Relaxed surfaces of TlLuF6 (R-3)

Miller indices refer to the conventional cell with roughly a = 5.5 Å, c = 14.9 Å. A slab's termination, or an adsorbate's site, needn't be the most stable one. Unless it was free, the lattice is the bulk crystal's, which may come from another functional.

A (01-12) slab (18 F, 3 Lu and 3 Tl atoms), relaxed in r2SCAN:
24
Lattice="5.5995 0 0 0 5.9853 0 0 0 27.451" pbc="T T F"
F 1.983 2.836 7.807
F 4.635 1.677 9.124
F 4.205 4.661 9.088
Lu 2.932 2.955 9.529
Tl 0.125 5.974 9.772
F 1.857 1.159 10.138
F 1.349 4.305 10.164
F 4.876 0.199 11.731
F 3.443 3.141 11.674
F 1.07 2.143 13.226
F 1.688 5.169 13.208
Lu 0 0.373 13.725
Tl 2.8 3.366 13.725
F 3.911 1.563 14.242
F 4.529 4.589 14.225
F 0.724 0.548 15.72
F 2.156 3.591 15.777
F 4.25 2.427 17.287
F 3.742 5.573 17.313
Tl 5.474 0.758 17.679
Lu 2.667 3.777 17.922
F 0.964 5.055 18.327
F 1.394 2.071 18.363
F 3.617 3.896 19.644

A (01-12) slab (36 F, 6 Lu and 6 Tl atoms), relaxed in r2SCAN with the first 16 atoms held:
48
Lattice="5.9853 0 0 0 11.199 0 0 0 25.9335" pbc="T T F"
F 0.94 0.646 11.733
F 3.919 2.154 11.701
F 0.94 6.246 11.733
F 3.919 7.753 11.701
F 5.926 3.885 13.291
F 2.904 4.531 13.283
F 5.926 9.485 13.291
F 2.904 10.131 13.283
Lu 1.12 0 13.758
Tl 4.113 2.8 13.758
Lu 1.12 5.599 13.758
Tl 4.113 8.399 13.758
F 5.322 1.068 14.232
F 2.299 1.714 14.225
F 5.322 6.668 14.232
F 2.299 7.314 14.225
F 4.004 3.995 7.916
F 0.112 4.517 7.918
F 3.913 9.643 7.947
F 0.147 10.071 7.942
F 5.451 1.663 9.221
F 2.413 6.891 9.249
F 5.423 7.262 9.209
F 2.428 1.277 9.259
Lu 3.796 2.88 9.669
Tl 0.7 5.588 9.658
Lu 3.782 8.5 9.67
Tl 0.711 11.166 9.655
F 2.075 4.006 10.186
F 2.065 9.589 10.266
F 5.022 4.416 10.519
F 5.017 10.018 10.531
F 1.239 4.94 15.778
F 1.555 10.75 15.808
F 4.221 3.073 15.952
F 4.038 8.869 15.961
F 0.649 8.408 16.984
F 5.624 0.474 17.729
Lu 4.306 2.201 17.8
Lu 4.693 8.223 17.822
Tl 1.359 10.321 17.872
Tl 1.306 5.155 18.115
F 2.842 0.636 18.207
F 4.638 6.262 18.177
F 5.895 3.22 18.563
F 2.929 3.42 18.678
F 2.92 9.031 18.675
F 5.852 9.388 19.204

A (11-23) slab (60 F, 10 Lu and 10 Tl atoms), relaxed in r2SCAN with the first 30 atoms held:
80
Lattice="9.6986 0 0 -3.2329 11.5258 0 0 0 27.4757" pbc="T T F"
F 4.596 1.088 12.199
F 8.326 1.08 12.185
F 6.709 6.843 12.185
F 2.979 6.851 12.199
Tl 0 2.72 12.514
F 8.072 4.148 12.46
Tl -1.616 8.483 12.514
F 6.456 9.911 12.46
F 1.626 1.293 12.568
F 0.01 7.056 12.568
F 1.373 4.361 12.844
F 5.103 4.353 12.829
F -0.244 10.124 12.844
F 3.486 10.116 12.829
Lu 3.233 0.519 13.738
Lu 1.616 6.282 13.738
F -0.254 2.448 14.647
F 3.477 2.44 14.632
F -1.87 8.211 14.647
F 1.86 8.203 14.632
F 3.223 5.508 14.907
F 1.607 11.271 14.907
F 6.476 2.653 15.015
Tl 4.849 4.081 14.961
F 4.859 8.416 15.015
Tl 3.233 9.843 14.961
F 0.254 5.713 15.276
F 6.222 5.721 15.291
F -1.363 11.476 15.276
F 4.606 11.484 15.291
F 1.728 3.202 6.646
F -1.04 8.9 7.92
F 0.081 5.183 8.068
F 3.972 0.107 8.318
F 1.22 1.211 8.466
Lu 1.488 3.519 8.561
F 2.772 5.272 8.669
F 1.603 7.996 8.794
Tl -1.283 10.796 8.885
Lu -0.322 7.018 9.02
F 3.252 2.783 9.599
F 6.401 10.563 9.767
F 7.787 5.872 9.857
Tl 3.045 6.922 10.039
F 6.501 0.1 10.125
Tl 4.666 1.252 10.053
F 4.938 5.927 10.195
F 5.99 3.02 10.323
F 4.113 8.805 10.347
F 0.262 3.099 10.369
F 0.98 6.153 10.43
F -1.04 8.597 10.399
F -0.34 11.483 10.646
Lu 6.461 4.903 11.267
Lu 4.82 10.647 11.253
Lu 8.111 1.916 16.223
Lu 6.471 7.661 16.208
F 3.573 1.081 16.829
F 2.253 6.411 17.046
F -0.881 3.758 17.129
F 4.273 3.967 17.077
F 2.97 9.465 17.106
F 6.942 9.544 17.153
F -1.705 6.637 17.281
F -0.035 0.938 17.35
Tl 0.187 5.642 17.437
Tl -1.433 11.312 17.422
F 5.145 6.692 17.619
F 6.53 2 17.709
F -0.019 9.781 17.877
Lu 3.555 5.546 18.456
Tl 4.516 1.768 18.591
F 1.63 4.567 18.682
F 0.461 7.292 18.807
Lu 1.745 9.044 18.914
F 2.013 11.352 19.01
F 2.494 0.931 19.158
F 3.152 7.38 19.407
F 4.273 3.664 19.555
F 1.504 9.362 20.83

A (11-26) slab (36 F, 6 Lu and 6 Tl atoms), relaxed in r2SCAN with the first 18 atoms held:
48
Lattice="8.1962 0 0 -3.8255 8.9123 0 0 0 25.6319" pbc="T T F"
F 1.673 6.006 10.522
F 4.879 5.601 11.365
F 5.761 2.749 11.647
F 3.396 8.229 11.659
Tl -2.735 7.621 11.88
Lu 1.363 7.621 11.88
F 0.791 3.582 12.112
F -0.669 7.014 12.101
F 1.673 0.729 12.395
F 4.879 0.324 13.237
F 3.396 2.951 13.531
F 1.936 6.384 13.52
Lu 1.363 2.344 13.752
Tl 5.461 2.344 13.752
F -0.669 1.737 13.973
F -3.035 7.217 13.985
F 6.044 4.364 14.267
F 1.053 3.959 15.11
F 1.241 7.541 7.004
F 7.422 0.41 7.637
F 2.986 0.696 7.682
Tl 5.168 0.302 8.044
F 1.251 2.981 8.077
Lu 1.054 0.88 8.479
F 4.457 5.191 8.492
F 5.439 2.27 8.617
F -0.957 4.524 9.675
F -2.389 8.188 9.779
Lu 5.138 4.027 9.944
Tl 1.083 3.979 10.021
F 0.937 8.783 10.133
F 0.353 1.829 10.161
F 3.116 3.277 10.256
F -0.389 6.689 15.376
F 1.789 1.183 15.499
F 2.374 8.136 15.471
Tl 1.643 5.987 15.61
Lu -2.411 5.939 15.688
F 5.115 1.777 15.852
F 3.683 5.442 15.957
F -2.713 7.696 17.015
F -1.73 4.774 17.14
Lu 5.498 0.174 17.153
Tl 1.384 0.751 17.588
F 1.475 6.984 17.555
F 3.566 0.357 17.95
F 7.326 0.644 17.995
F 1.486 2.425 18.628

A (01-15) slab (60 F, 10 Lu and 10 Tl atoms), relaxed in r2SCAN with the first 28 atoms held:
80
Lattice="5.5995 0 0 0 19.0467 0 0 0 28.0645" pbc="T T F"
F 3.885 2.038 11.771
F 1.085 11.562 11.771
Tl 2.8 3.877 12.126
Tl 0 13.401 12.126
F 1.714 5.716 12.481
F 4.514 15.239 12.481
F 0.646 0.468 12.75
F 3.446 9.991 12.75
F 4.531 4.766 13.073
F 1.731 14.289 13.073
Lu 0 6.581 13.409
Lu 2.8 16.104 13.409
F 1.068 8.396 13.744
F 3.868 17.92 13.744
F 2.154 3.171 14.067
F 4.953 12.694 14.067
F 3.885 7.446 14.336
F 1.085 16.97 14.336
Tl 2.8 9.285 14.691
Tl 0 18.808 14.691
F 4.514 1.601 15.046
F 1.714 11.124 15.046
F 0.646 5.876 15.315
F 3.446 15.399 15.315
F 1.731 0.651 15.638
F 4.531 10.174 15.638
Lu 2.8 2.466 15.973
Lu 0 11.989 15.973
F 0.214 14.313 6.707
F 2.152 4.357 7.166
F 1.354 7.498 7.999
F 4.11 6.931 8.435
Lu 0.574 15.172 8.4
F 1.956 16.724 8.357
Lu 2.41 5.7 8.555
F 4.546 16.361 8.806
F 2.124 11.653 9.1
F 4.295 0.617 9.186
Tl 0.007 7.919 9.643
Tl 3.205 17.857 9.744
F 1.565 0.189 9.798
F 4.471 9.712 9.823
F 0.78 5.823 9.881
F 3.329 4.587 10.152
F 0.688 14.165 10.176
F 1.735 8.858 10.526
Lu 2.788 10.734 10.743
Lu 5.569 1.09 10.873
F 1.119 2.853 11.122
F 4.79 18.103 11.144
F 3.908 12.543 11.163
F 2.281 16.744 11.375
F 4.814 7.357 11.585
F 0.958 13.954 15.683
F 4.694 17.796 16.397
F 4.023 4.131 16.544
F 2.437 8.556 16.729
F 1.198 3.543 16.965
F 4.863 7.396 17.019
F 3.927 12.785 17.054
Tl 2.496 14.41 17.067
Tl 0.068 5.371 17.316
F 0.513 10.345 17.43
F 1.246 16.026 17.809
F 3.059 1.567 17.906
F 1.191 12.731 17.901
F 0.503 0.172 18.006
F 3.997 15.435 18.247
F 1.805 6.21 18.304
Lu 3.325 7.715 18.439
Lu 5.185 17.234 18.36
F 4.448 5.922 19.036
F 3.516 18.091 19.31
F 4.553 9.21 19.406
Tl 0.642 10.625 19.422
Tl 1.949 0.531 19.515
F 1.93 8.892 19.597
F 0.75 17.776 20.069
F 2.281 1.728 21.063
F 0.74 11.631 21.103
